Relaxed structures from a DFT study of an ordered monolayer of the thiol C10H5F17S (R-SH → RS* + H*, R = 1H,1H,2H,2H-perfluorodecyl, H* on a surface anion) on bare wurtzite ZnO(10-10)

They can include metastable forms, forms that only their symmetry keeps from distorting, and reference structures, such as a clean host or a free molecule. Many lattices were held, and may come from another functional. Learned potentials proposed many of the starting structures, and made any amorphous part.

A slab (10 C, 17 F, 5 H, 16 O, 1 S and 16 Zn atoms), relaxed in rev-vdW-DF2 with the first 16 atoms held:
65
Lattice="6.4513 0 0 0 5.1962 0 0 0 42" pbc="T T F"
O 1.611 1.972 1
O 4.837 1.972 1
Zn 1.607 0.163 1.344
Zn 4.833 0.163 1.344
Zn 3.224 2.578 1.815
Zn 6.45 2.578 1.815
O 3.22 4.541 1.964
O 6.446 4.541 1.964
O 0.003 1.941 3.765
O 3.228 1.941 3.765
Zn 3.225 5.179 3.878
Zn 6.45 5.179 3.878
Zn 1.616 2.556 4.675
Zn 4.841 2.556 4.675
O 1.612 4.53 4.758
O 4.838 4.53 4.758
O 1.566 1.94 6.596
O 4.904 1.947 6.592
Zn 1.584 5.153 6.651
Zn 4.87 5.164 6.653
Zn 3.235 2.539 7.461
O 3.234 4.521 7.54
Zn 0.009 2.543 7.68
O 6.446 4.54 7.679
O 3.26 1.887 9.296
Zn 3.116 5.122 9.413
O 0.022 1.955 9.65
Zn 0.118 5.152 9.574
O 4.827 4.502 10.443
Zn 4.763 2.448 10.487
Zn 1.769 2.557 10.505
O 1.657 4.482 10.482
H 4.711 4.871 11.346
S 3.316 1.833 12.249
H 1.49 4.176 13.107
H 3.919 3.992 13.251
C 3.335 3.115 13.565
C 1.9 3.531 13.905
H 1.262 2.637 14.008
H 3.827 2.658 14.435
F 6.376 0.386 14.822
F 2.612 0.237 15.166
C 1.866 4.268 15.231
F 6.095 3.534 15.63
C 0.427 4.656 15.709
F 2.438 3.479 16.205
F 4.809 1.339 16.849
C 0.339 0.037 17.168
F 1.109 1.165 17.215
F 4.586 4.458 17.607
C 5.345 0.391 17.674
F 0.854 4.303 18.021
F 3.322 2.243 18.905
C 5.302 0.929 19.155
F 6.06 2.063 19.22
F 3.088 0.145 19.599
C 3.863 1.266 19.689
F 5.843 5.18 19.975
F 1.827 3.103 20.986
C 3.821 1.758 21.178
F 4.591 2.878 21.303
F 1.582 1.034 21.688
C 2.392 2.115 21.712
F 4.317 0.783 21.994
F 2.515 2.536 22.991

A slab (10 C, 17 F, 5 H, 16 O, 1 S and 16 Zn atoms), relaxed in rev-vdW-DF2 with the first 16 atoms held:
65
Lattice="-3.2257 5.1962 0 -3.2257 -5.1962 0 0 0 42" pbc="T T F"
O -4.84 1.972 1
O -1.615 1.972 1
Zn -4.844 0.163 1.344
Zn -1.618 0.163 1.344
Zn -3.227 -2.618 1.815
Zn -3.227 2.578 1.815
O -3.231 -0.655 1.964
O -3.231 4.541 1.964
O -3.223 -3.255 3.765
O -3.223 1.941 3.765
Zn -3.227 -0.017 3.878
Zn -3.227 5.179 3.878
Zn -4.836 2.556 4.675
Zn -1.61 2.556 4.675
O -4.839 -0.666 4.758
O -1.613 -0.666 4.758
Zn -1.623 -0.022 6.649
O -4.857 1.936 6.588
O -1.581 1.959 6.597
Zn -4.826 -0.047 6.654
Zn -3.227 2.592 7.492
O -3.211 -0.708 7.589
O -3.236 4.586 7.631
Zn -3.21 -2.692 7.652
O -3.224 1.903 9.31
Zn -3.318 -0.064 9.452
Zn -6.359 -0.028 9.533
O -3.19 -3.228 9.641
O -4.82 -0.684 10.467
O -1.626 -0.683 10.457
Zn -4.71 2.45 10.542
Zn -1.702 2.583 10.456
H -1.702 -0.302 11.359
S -3.167 1.956 12.291
H -5.52 -1.023 12.76
C -2.784 3.399 13.372
H -3.724 3.798 13.777
F -3.2 -0.959 13.974
H -4.484 -3.144 14.175
C -1.872 2.906 14.508
C -4.13 -1.221 14.971
F -4.782 -0.034 15.235
H -2.471 2.56 15.364
F -2.622 -2.769 15.925
F -1.439 -0.246 15.921
C -3.343 -1.648 16.249
C -2.362 -0.597 16.874
F -4.27 -1.983 17.202
F -3.077 0.511 17.218
F -3.987 3.063 17.733
F -3.026 -4.737 17.951
C -1.577 -1.116 18.139
C -0.697 -0.029 18.858
F -2.475 -1.598 19.047
F -1.512 0.983 19.274
F -2.361 3.58 19.751
F -4.472 0.905 19.86
C -3.13 4.645 20.114
C -5.418 0.522 20.769
F -2.932 -3.587 21.13
F -0.807 -0.958 21.057
F -3.873 -1.025 21.775
C -4.649 0.045 22.046
F -3.856 1.062 22.459
F -5.504 -0.269 23.042

A slab (10 C, 17 F, 5 H, 16 O, 1 S and 16 Zn atoms), relaxed in rev-vdW-DF2 with the first 16 atoms held:
65
Lattice="6.4513 0 0 0 5.1962 0 0 0 42" pbc="T T F"
O 1.611 1.972 1
O 4.837 1.972 1
Zn 1.607 0.163 1.344
Zn 4.833 0.163 1.344
Zn 3.224 2.578 1.815
Zn 6.45 2.578 1.815
O 3.22 4.541 1.964
O 6.446 4.541 1.964
O 0.003 1.941 3.765
O 3.228 1.941 3.765
Zn 3.225 5.179 3.878
Zn 6.45 5.179 3.878
Zn 1.616 2.556 4.675
Zn 4.841 2.556 4.675
O 1.612 4.53 4.758
O 4.838 4.53 4.758
O 4.893 1.944 6.599
O 1.555 1.95 6.588
Zn 1.587 5.169 6.651
Zn 4.87 5.155 6.653
Zn 3.221 2.547 7.459
O 3.22 4.527 7.543
Zn 0.003 2.549 7.679
O 0.013 4.545 7.676
O 3.189 1.895 9.294
Zn 3.331 5.135 9.418
O 0.014 1.961 9.65
Zn 6.34 5.162 9.571
Zn 1.716 2.486 10.504
Zn 4.712 2.536 10.475
O 1.622 4.535 10.462
O 4.799 4.468 10.451
H 1.697 4.864 11.383
S 3.199 1.963 12.281
H 3.902 4.251 12.7
C 3.578 3.421 13.346
H 5.451 2.383 13.725
H 2.68 3.713 13.909
F 6.241 4.779 14.05
C 4.698 2.963 14.285
C 5.449 4.093 14.963
H 4.293 2.293 15.059
F 0.724 2.58 15.515
F 4.59 5.02 15.512
F 1.717 5.084 16
C 6.366 3.53 16.097
C 0.834 4.526 16.883
F 5.537 2.913 16.995
F 0.052 0.313 17.413
F 2.46 2.896 17.476
C 1.658 3.848 18.043
F 3.464 0.219 18.051
F 0.786 3.247 18.901
C 2.567 4.818 18.887
F 1.774 0.58 19.45
F 4.104 3.091 19.5
F 5.267 0.354 20.014
C 3.36 4.099 20.043
F 2.459 3.569 20.921
C 4.33 5.024 20.854
F 3.615 0.845 21.419
F 5.861 3.291 21.54
C 5.106 4.307 22.011
F 5.923 0.021 22.592
F 4.258 3.829 22.945

A slab (20 C, 34 F, 10 H, 40 O, 2 S and 40 Zn atoms), relaxed in rev-vdW-DF2 with the first 40 atoms held:
146
Lattice="3.2257 10.3924 0 -6.4513 5.1962 0 0 0 42" pbc="T T F"
O -1.615 1.972 1
O -4.84 7.168 1
O -1.615 7.168 1
O 1.611 7.168 1
O -1.615 12.364 1
Zn -4.844 5.359 1.344
Zn -1.618 5.359 1.344
Zn 1.607 5.359 1.344
Zn -1.618 10.555 1.344
Zn 1.607 10.555 1.344
Zn -0.001 2.578 1.815
Zn -3.227 7.774 1.815
Zn -0.001 7.774 1.815
Zn -3.227 12.97 1.815
Zn -0.001 12.97 1.815
O -3.231 4.541 1.964
O -0.005 4.541 1.964
O -3.231 9.737 1.964
O -0.005 9.737 1.964
O -3.231 14.933 1.964
O 0.003 1.941 3.765
O -3.223 7.137 3.765
O 0.003 7.137 3.765
O -3.223 12.333 3.765
O 0.003 12.333 3.765
Zn -3.227 5.179 3.878
Zn -0.001 5.179 3.878
Zn -3.227 10.376 3.878
Zn -0.001 10.376 3.878
Zn -3.227 15.572 3.878
Zn -1.61 2.556 4.675
Zn -4.836 7.752 4.675
Zn -1.61 7.752 4.675
Zn 1.616 7.752 4.675
Zn -1.61 12.948 4.675
O -4.839 4.53 4.758
O -1.613 4.53 4.758
O -4.839 9.726 4.758
O -1.613 9.726 4.758
O 1.612 9.726 4.758
O -1.545 1.935 6.592
Zn -4.87 5.198 6.644
O -1.611 7.127 6.572
O 1.615 7.149 6.637
O -4.901 7.174 6.603
Zn -1.594 10.355 6.646
O -1.626 12.333 6.572
Zn -1.591 5.143 6.658
Zn 1.586 5.152 6.666
Zn 1.627 10.345 6.654
O -3.252 4.537 7.54
Zn -3.241 7.769 7.489
Zn 0.027 12.958 7.455
Zn -0.039 7.692 7.604
O 0.005 9.68 7.58
O -3.21 9.76 7.59
Zn -3.197 12.955 7.575
Zn -0.008 2.573 7.707
O -0.006 4.561 7.671
O -3.22 14.943 7.662
O -3.256 7.121 9.321
O 0.049 12.298 9.283
Zn -3.135 5.162 9.407
Zn 0.12 10.348 9.436
Zn -3.316 10.324 9.476
Zn 3.124 10.422 9.545
O -3.157 12.323 9.53
O -0.094 7.124 9.57
O -0.014 1.993 9.682
Zn -0.029 5.078 9.673
Zn 1.598 7.839 10.159
O -4.85 4.497 10.39
O -1.572 9.707 10.403
Zn -1.482 12.839 10.417
Zn -1.746 2.625 10.547
O -1.688 4.546 10.489
Zn -1.74 7.627 10.535
Zn -4.736 7.816 10.512
O -4.821 9.749 10.479
O 1.604 9.692 10.485
H -4.83 4.86 11.301
H -1.505 10.076 11.31
S -0.149 12.308 12.274
S -3.2 7.328 12.357
H -3.321 9.757 12.447
H -3.536 4.296 12.739
H -2.679 13.389 12.929
F -5.909 5.508 13.105
H 0.933 3.631 13.21
C -3.355 8.957 13.199
C -3.774 3.381 13.303
F 1.454 6.171 13.573
C -2.016 13.71 13.752
C -4.699 9.017 13.924
H -2.515 9.057 13.904
F 1.594 9.491 14.046
H -3.107 3.369 14.174
C -5.746 4.673 14.209
F -0.853 4.933 14.437
C 1.498 5.183 14.544
H -2.137 12.977 14.563
H -4.751 8.255 14.717
F -1.022 1.773 14.826
F -4.827 5.286 15.03
C 2.561 9.812 14.958
F -0.271 7.558 15.17
C 0.147 5.215 15.333
F -3.932 10.727 15.408
F -0.203 11.025 15.386
C 2.157 11.124 15.715
F 2.636 8.804 15.884
F -2.575 6.255 15.95
C -0.214 6.543 16.086
F 0.197 4.205 16.26
C 0.732 11.094 16.379
F -2.707 3.073 16.511
F -0.153 0.953 16.701
F -2.01 8.845 16.748
C -1.585 6.497 16.858
F 0.774 6.81 16.987
F -1.95 12.105 17
F 0.64 9.977 17.158
C 0.42 12.34 17.287
F -4.32 7.555 17.462
C -1.953 7.811 17.641
F -4.721 4.261 17.784
F -1.541 5.472 17.759
C -1.001 12.324 17.958
F -1.882 2.012 18.284
C -3.336 7.749 18.39
F -3.747 10.106 18.364
F -0.976 8.061 18.558
F -3.747 13.25 18.726
C -1.372 13.652 18.704
F -1.035 11.298 18.857
F 0.362 3.585 19.1
C -3.695 9.036 19.21
F -3.33 6.692 19.254
C -2.71 13.603 19.516
F -3.603 3.583 19.581
C -5.068 8.977 19.96
F -2.945 14.839 20.014
F -2.735 9.256 20.153
F -2.623 12.732 20.544
F 1.198 4.967 20.586
F -5.078 7.994 20.885

A slab (20 C, 34 F, 10 H, 40 O, 2 S and 40 Zn atoms), relaxed in rev-vdW-DF2 with the first 40 atoms held:
146
Lattice="3.2257 10.3924 0 -6.4513 5.1962 0 0 0 42" pbc="T T F"
O -1.615 1.972 1
O -4.84 7.168 1
O -1.615 7.168 1
O 1.611 7.168 1
O -1.615 12.364 1
Zn -4.844 5.359 1.344
Zn -1.618 5.359 1.344
Zn 1.607 5.359 1.344
Zn -1.618 10.555 1.344
Zn 1.607 10.555 1.344
Zn -0.001 2.578 1.815
Zn -3.227 7.774 1.815
Zn -0.001 7.774 1.815
Zn -3.227 12.97 1.815
Zn -0.001 12.97 1.815
O -3.231 4.541 1.964
O -0.005 4.541 1.964
O -3.231 9.737 1.964
O -0.005 9.737 1.964
O -3.231 14.933 1.964
O 0.003 1.941 3.765
O -3.223 7.137 3.765
O 0.003 7.137 3.765
O -3.223 12.333 3.765
O 0.003 12.333 3.765
Zn -3.227 5.179 3.878
Zn -0.001 5.179 3.878
Zn -3.227 10.376 3.878
Zn -0.001 10.376 3.878
Zn -3.227 15.572 3.878
Zn -1.61 2.556 4.675
Zn -4.836 7.752 4.675
Zn -1.61 7.752 4.675
Zn 1.616 7.752 4.675
Zn -1.61 12.948 4.675
O -4.839 4.53 4.758
O -1.613 4.53 4.758
O -4.839 9.726 4.758
O -1.613 9.726 4.758
O 1.612 9.726 4.758
O -1.587 1.931 6.611
Zn -4.848 5.17 6.646
O -4.859 7.146 6.575
O -1.591 7.129 6.569
O 1.579 7.168 6.634
O -1.624 12.327 6.58
Zn -1.595 5.146 6.658
Zn 1.585 5.177 6.662
Zn -1.587 10.347 6.651
Zn 1.612 10.331 6.666
Zn -3.219 7.795 7.465
Zn -0.01 12.916 7.529
Zn 0.026 2.583 7.587
O -3.237 4.5 7.552
Zn -0.054 7.716 7.644
O -0.001 9.714 7.649
O -3.217 9.775 7.582
Zn -3.217 12.942 7.56
O -3.213 14.932 7.634
O -0.004 4.565 7.664
O -3.199 7.131 9.28
Zn -3.129 5.187 9.398
O -0.02 12.305 9.441
O 0.053 1.937 9.526
Zn -3.3 10.337 9.487
Zn 3.161 10.361 9.525
O -3.215 12.338 9.479
O -0.123 7.154 9.62
Zn 0.063 10.326 9.552
Zn 0.009 5.137 9.671
Zn -1.619 2.707 10.13
Zn 1.579 7.865 10.184
O -4.803 4.51 10.4
Zn -4.726 7.787 10.421
O -1.662 4.545 10.466
O -4.815 9.712 10.455
O -1.622 9.673 10.477
O 1.635 9.724 10.509
Zn -1.598 12.86 10.545
Zn -1.793 7.65 10.619
H -4.69 4.876 11.306
H -1.614 10.184 11.347
S -3.431 7.009 12.265
H -3.867 11.843 12.517
S -1.427 11.984 12.601
H 0.419 2.942 12.798
H -3.762 9.344 12.821
H -3.42 14.33 12.863
C -3.123 12.189 13.256
F 0.675 8.277 13.374
C -3.933 8.4 13.356
F 0.551 5.376 13.549
C -5.42 8.253 13.71
C -3.425 13.624 13.711
F -1.781 3.971 13.959
H -3.195 11.51 14.118
F 1.334 10.841 14.179
H -3.309 8.368 14.259
C 1.647 8.482 14.345
C 0.535 4.303 14.419
H -5.59 7.373 14.35
H -2.673 13.95 14.447
F -1.48 6.498 14.92
F -1.048 9.594 14.912
C -0.913 4.191 14.997
C 1.313 9.816 15.088
F 1.517 7.466 15.271
F 1.387 4.605 15.465
F -3.793 5.334 15.535
F -0.616 12.141 15.734
F -0.942 3.095 15.818
C -1.411 5.449 15.793
C -0.067 9.818 15.841
F 2.314 10.041 16
C -2.813 5.308 16.494
C -0.427 11.129 16.631
F -0.071 8.792 16.74
F -2.728 10.497 16.714
F -0.506 5.747 16.772
F -5.287 7.181 16.983
F -2.725 7.65 16.983
F -2.881 4.124 17.16
F -2.594 13.175 17.185
C -3.088 6.455 17.535
C -1.727 10.977 17.512
F 0.611 11.453 17.453
C -4.586 6.565 17.98
F -5.099 5.315 18.16
C -2.235 12.304 18.175
F -4.484 11.524 18.441
F -1.476 10.081 18.509
F -2.328 6.225 18.645
F -0.113 3.669 18.693
F 1.95 9.076 18.77
F -1.213 12.846 18.902
C -3.468 12.123 19.128
C -4.781 7.373 19.31
F -3.965 8.468 19.3
F -0.668 1.662 19.41
C 0.21 2.681 19.553
C 2.413 8.254 19.734
F -3.111 11.33 20.18
F -4.44 6.572 20.358
F -3.095 14.1 20.451
F 1.387 7.935 20.556
F 0.119 3.163 20.813

A slab (20 C, 34 F, 10 H, 40 O, 2 S and 40 Zn atoms), relaxed in rev-vdW-DF2 with the first 40 atoms held:
146
Lattice="-12.9026 5.1962 0 -3.2257 -5.1962 0 0 0 42" pbc="T T F"
O -8.066 -3.225 1
O -4.84 -3.225 1
O -14.517 1.971 1
O -11.291 1.972 1
O -8.066 1.972 1
Zn -14.521 0.163 1.344
Zn -11.295 0.163 1.344
Zn -8.07 0.163 1.344
Zn -4.844 0.163 1.344
Zn -1.618 0.163 1.344
Zn -6.453 -2.618 1.815
Zn -3.227 -2.618 1.815
Zn -12.904 2.578 1.815
Zn -9.678 2.578 1.815
Zn -6.453 2.578 1.815
O -12.908 -0.656 1.964
O -9.682 -0.656 1.964
O -6.457 -0.656 1.964
O -3.231 -0.656 1.964
O -12.908 4.541 1.964
O -6.449 -3.256 3.765
O -3.223 -3.256 3.765
O -12.9 1.941 3.765
O -9.674 1.941 3.765
O -6.449 1.941 3.765
Zn -12.903 -0.017 3.878
Zn -9.678 -0.017 3.878
Zn -6.452 -0.017 3.878
Zn -3.227 -0.017 3.878
Zn -12.903 5.179 3.878
Zn -8.061 -2.64 4.675
Zn -4.836 -2.64 4.675
Zn -14.513 2.556 4.675
Zn -11.287 2.556 4.675
Zn -8.061 2.556 4.675
O -11.29 -0.666 4.758
O -8.065 -0.666 4.758
O -4.839 -0.666 4.758
O -1.613 -0.666 4.758
O -11.29 4.53 4.758
O -4.848 -3.256 6.579
O -8.063 -3.224 6.647
Zn -14.515 -0.025 6.645
Zn -4.859 -0.009 6.642
Zn -1.59 -0.046 6.645
O -11.306 1.945 6.587
O -8.049 1.924 6.579
O -14.472 1.957 6.589
Zn -8.079 -0.061 6.667
Zn -11.266 -0.035 6.664
Zn -3.208 -2.609 7.478
Zn -9.675 2.575 7.517
Zn -6.415 -2.652 7.596
O -9.671 -0.684 7.624
O -6.44 -0.663 7.636
O -12.908 -0.622 7.608
O -3.239 -0.618 7.587
Zn -12.881 2.515 7.65
Zn -6.496 2.545 7.61
O -12.887 4.5 7.583
O -3.194 -3.274 9.3
O -9.683 1.916 9.336
Zn -0.073 -0.047 9.446
Zn -3.132 -0.063 9.475
Zn -12.792 -0.016 9.498
Zn -6.56 -0.031 9.511
O -6.377 -3.253 9.584
Zn -9.691 -0.05 9.575
O -6.504 1.933 9.578
O -12.87 1.983 9.63
Zn -8.072 -2.48 10.156
O -11.287 -0.698 10.435
O -4.841 -0.701 10.428
O -1.596 -0.661 10.44
O -14.519 -0.637 10.418
Zn -4.684 -2.79 10.526
Zn -1.679 -2.597 10.468
O -8.067 -0.647 10.52
Zn -11.177 2.477 10.537
Zn -8.198 2.572 10.538
H -14.535 -0.315 11.344
H -4.853 -0.319 11.33
S -3.166 -3.182 12.312
H -10.778 0.173 12.347
H -2.862 -0.779 12.4
S -9.736 2.382 12.401
H -9.143 0.118 13.018
C -10.089 0.68 13.038
F -4.953 0.805 13.075
C -3.045 -1.559 13.155
H -5.208 -1.653 13.504
F -12.504 1.977 13.619
H -2.152 -1.596 13.792
C -4.291 -1.292 14.002
C -4.484 0.19 14.249
C -10.624 0.668 14.472
F -3.304 0.825 14.559
H -10.851 -0.379 14.733
F -9.09 -2.435 14.768
C -11.914 1.448 14.759
H -4.224 -1.82 14.965
F -6.731 0.007 14.985
F -13.005 4.441 14.972
H -9.849 1.013 15.172
F -12.86 0.614 15.317
F -10.649 3.376 15.323
C -5.503 0.477 15.388
C -11.689 2.617 15.769
C -5.669 1.956 15.856
C -12.897 3.58 16.031
F -8.006 2.377 16.103
F -14.057 2.861 16.122
F -7.743 -2.855 16.476
F -5.085 -0.245 16.474
F -3.536 -3.759 16.577
C -6.882 2.146 16.849
F -2.035 0.116 17.034
F -11.323 2.051 16.971
F -9.43 -0.787 17.175
C -12.743 4.423 17.349
C -4.006 -4.719 17.43
F -14.68 -0.338 17.445
F -7.065 1.004 17.57
F -11.976 -0.691 17.681
C -9.92 -1.866 17.857
F -5.653 -2.508 18.032
F -13.027 3.619 18.417
F -3.582 -1.818 18.46
C -11.261 -1.447 18.56
F -9.013 -2.242 18.805
C -4.097 -4.106 18.878
C -4.595 -2.624 18.888
F -8.751 2.625 18.858
F -2.865 -4.143 19.464
F -1.732 0.333 19.619
F -12.7 1.098 19.578
F -10.103 0.32 19.67
C -11.059 -0.634 19.879
F -5.273 -0.757 20.179
C -5.063 -2.09 20.279
C -12.349 0.085 20.395
F -13.375 -0.793 20.479
F -6.216 -2.677 20.662
F -10.637 -1.48 20.861
F -4.116 -2.315 21.218
F -12.105 0.589 21.625

A slab (10 C, 17 F, 5 H, 24 O, 1 S and 24 Zn atoms), relaxed in rev-vdW-DF2 with the first 24 atoms held:
81
Lattice="-6.4513 5.1962 0 -3.2257 -5.1962 0 0 0 42" pbc="T T F"
O -4.84 -3.225 1
O -8.066 1.972 1
O -4.84 1.972 1
Zn -8.07 0.163 1.344
Zn -4.844 0.163 1.344
Zn -1.618 0.163 1.344
Zn -3.227 -2.618 1.815
Zn -6.453 2.578 1.815
Zn -3.227 2.578 1.815
O -6.457 -0.655 1.964
O -3.231 -0.655 1.964
O -6.457 4.541 1.964
O -3.223 -3.256 3.765
O -6.449 1.941 3.765
O -3.223 1.941 3.765
Zn -6.452 -0.017 3.878
Zn -3.227 -0.017 3.878
Zn -6.452 5.179 3.878
Zn -4.836 -2.64 4.675
Zn -8.061 2.556 4.675
Zn -4.836 2.556 4.675
O -8.065 -0.666 4.758
O -4.839 -0.666 4.758
O -1.613 -0.666 4.758
O -4.836 -3.23 6.645
Zn -8.05 -0.012 6.638
O -4.833 1.908 6.569
O -8.083 1.964 6.582
Zn -4.834 -0.079 6.661
Zn -1.626 -0.024 6.663
Zn -6.442 2.592 7.489
Zn -3.2 -2.618 7.609
O -6.469 -0.72 7.571
Zn -3.272 2.491 7.611
O -6.432 4.574 7.593
O -3.225 -0.632 7.654
O -6.461 1.913 9.31
Zn -6.354 -0.039 9.412
Zn -0.074 -0.028 9.484
O -3.17 -3.246 9.562
Zn -3.226 -0.066 9.637
O -3.322 1.954 9.595
Zn -4.853 -2.509 10.199
O -8.023 -0.703 10.408
O -1.595 -0.654 10.433
O -4.876 -0.648 10.487
Zn -7.958 2.622 10.469
Zn -4.99 2.419 10.559
H -7.922 -0.309 11.3
S -6.546 2.143 12.362
H -6.214 4.536 12.357
H -2.212 -0.976 12.844
F -4.378 -3.834 12.88
C -6.54 3.819 13.119
C -1.448 -0.899 13.635
F -6.173 -1.915 13.829
H -5.801 3.794 13.93
C -1.329 0.567 14.014
F -3.692 0.83 14.095
H -1.778 -1.473 14.515
F -3.439 -4.422 14.801
C -2.551 1.14 14.787
C -5.748 -2.491 14.996
F -4.469 -2.079 15.237
F -7.133 0.118 15.158
F -2.602 0.503 15.999
F -4.696 2.761 15.96
C -6.648 -1.979 16.179
C -6.696 -0.417 16.334
F -7.556 2.315 16.509
F -5.429 0.029 16.588
F -8.916 -0.221 17.208
F -6.178 -2.504 17.344
C -7.622 0.108 17.491
C -7.527 1.663 17.712
F -3.409 -2.992 17.943
F -6.348 1.944 18.334
C -2.224 -2.926 18.583
F -7.268 -0.493 18.663
F -1.937 -1.625 18.82
F -2.322 -3.576 19.764

A slab (10 C, 17 F, 5 H, 24 O, 1 S and 24 Zn atoms), relaxed in rev-vdW-DF2 with the first 24 atoms held:
81
Lattice="9.677 0 0 0 5.1962 0 0 0 42" pbc="T T F"
O 1.611 1.972 1
O 4.837 1.972 1
O 8.062 1.972 1
Zn 1.607 0.163 1.344
Zn 4.833 0.163 1.344
Zn 8.059 0.163 1.344
Zn 3.224 2.578 1.815
Zn 6.45 2.578 1.815
Zn 9.676 2.578 1.815
O 3.22 4.541 1.964
O 6.446 4.541 1.964
O 9.671 4.541 1.964
O 0.003 1.941 3.765
O 3.228 1.941 3.765
O 6.454 1.941 3.765
Zn -0.001 5.179 3.878
Zn 3.225 5.179 3.878
Zn 6.45 5.179 3.878
Zn 1.616 2.556 4.675
Zn 4.841 2.556 4.675
Zn 8.067 2.556 4.675
O 1.612 4.53 4.758
O 4.838 4.53 4.758
O 8.064 4.53 4.758
O 1.615 1.937 6.58
O 4.823 1.936 6.596
O 8.078 1.939 6.598
Zn 1.621 5.154 6.647
Zn 4.858 5.143 6.671
Zn 8.056 5.145 6.668
Zn 6.448 2.553 7.522
Zn 3.201 2.549 7.568
Zn 0.027 2.55 7.561
O 0.014 4.535 7.603
O 3.224 4.534 7.606
O 6.46 4.532 7.647
O 0.038 1.939 9.47
O 3.167 1.936 9.476
O 6.436 1.908 9.451
Zn 3.295 5.158 9.501
Zn 9.641 5.158 9.494
Zn 6.469 5.125 9.646
Zn 8.061 2.689 10.13
Zn 4.808 2.691 10.159
O 1.625 4.468 10.422
O 4.83 4.534 10.463
O 8.113 4.532 10.48
Zn 1.598 2.464 10.646
H 1.667 4.961 11.308
H 9.054 0.692 12.362
F 6.843 1.835 12.558
H 8.974 3.294 12.643
S 1.689 1.44 12.65
C 9.609 1.243 13.139
F 6.718 4.468 13.234
C 8.907 2.568 13.473
F 4.343 3.921 13.455
C 7.438 2.304 13.745
H 9.63 0.607 14.038
F 4.776 1.902 14.228
C 6.592 3.513 14.195
H 9.361 3.035 14.36
C 5.032 3.23 14.407
F 7.302 1.345 14.719
F 2.283 4.285 15.128
F 7.152 3.971 15.362
F 2.618 2.177 15.764
C 4.49 3.663 15.813
C 2.944 3.477 16.013
F 4.788 4.984 15.98
F 5.12 2.923 16.776
F 0.251 3.075 16.768
F 0.577 0.064 17.003
C 2.431 3.821 17.46
C 0.877 4.033 17.52
F 3.024 4.962 17.914
F 2.765 2.794 18.296
F 8.653 4.364 18.899
C 0.265 3.964 18.957
F 0.302 2.704 19.439
F 0.94 4.781 19.797

A slab (10 C, 17 F, 5 H, 24 O, 1 S and 24 Zn atoms), relaxed in rev-vdW-DF2 with the first 24 atoms held:
81
Lattice="9.677 0 0 0 5.1962 0 0 0 42" pbc="T T F"
O 1.611 1.972 1
O 4.837 1.972 1
O 8.062 1.972 1
Zn 1.607 0.163 1.344
Zn 4.833 0.163 1.344
Zn 8.059 0.163 1.344
Zn 3.224 2.578 1.815
Zn 6.45 2.578 1.815
Zn 9.676 2.578 1.815
O 3.22 4.541 1.964
O 6.446 4.541 1.964
O 9.671 4.541 1.964
O 0.003 1.941 3.765
O 3.228 1.941 3.765
O 6.454 1.941 3.765
Zn -0.001 5.179 3.878
Zn 3.225 5.179 3.878
Zn 6.45 5.179 3.878
Zn 1.616 2.556 4.675
Zn 4.841 2.556 4.675
Zn 8.067 2.556 4.675
O 1.612 4.53 4.758
O 4.838 4.53 4.758
O 8.064 4.53 4.758
O 4.802 1.933 6.576
O 8.103 1.943 6.574
O 1.625 1.954 6.646
Zn 8.083 5.164 6.641
Zn 4.8 5.145 6.662
Zn 1.645 5.156 6.668
Zn 6.448 2.549 7.473
O 6.462 4.525 7.531
Zn 3.259 2.55 7.641
Zn 9.665 2.554 7.59
O 0.007 4.542 7.617
O 3.221 4.54 7.675
O 6.456 1.9 9.303
Zn 6.327 5.143 9.402
Zn 0.107 5.169 9.489
O 3.286 1.933 9.591
O 9.617 1.953 9.569
Zn 3.257 5.123 9.669
Zn 1.63 2.705 10.201
O 8.069 4.489 10.351
Zn 7.938 2.433 10.488
Zn 4.958 2.574 10.512
O 4.885 4.5 10.451
O 1.597 4.555 10.518
H 8.127 4.765 11.289
H 6.458 5.073 12.298
S 6.478 2.329 12.375
F 9.024 4.619 13.044
C 6.338 0.64 13.077
H 5.291 0.544 13.4
F 9.215 1.544 13.66
C 8.71 0.325 14.058
C 7.217 0.379 14.3
F 1.923 0.624 14.43
F 1.509 3.641 14.481
H 6.925 4.596 14.713
H 7.038 1.141 15.075
C 1.359 4.813 15.159
C 9.496 5.073 15.334
F 4.326 5.184 15.715
F 3.677 3.06 15.77
F 8.94 3.907 15.795
F 9.303 0.848 16.285
C 3.621 4.25 16.43
C 2.132 4.738 16.529
F 6.206 3.053 16.728
F 2.141 0.796 17.068
F 1.469 3.893 17.375
F 6.403 5.157 17.423
C 5.885 3.933 17.727
C 4.326 4.052 17.825
F 3.843 2.907 18.39
F 4.037 5.103 18.644
F 7.933 3.53 18.842
C 6.598 3.444 19.031
F 6.285 2.163 19.311
F 6.252 4.224 20.078
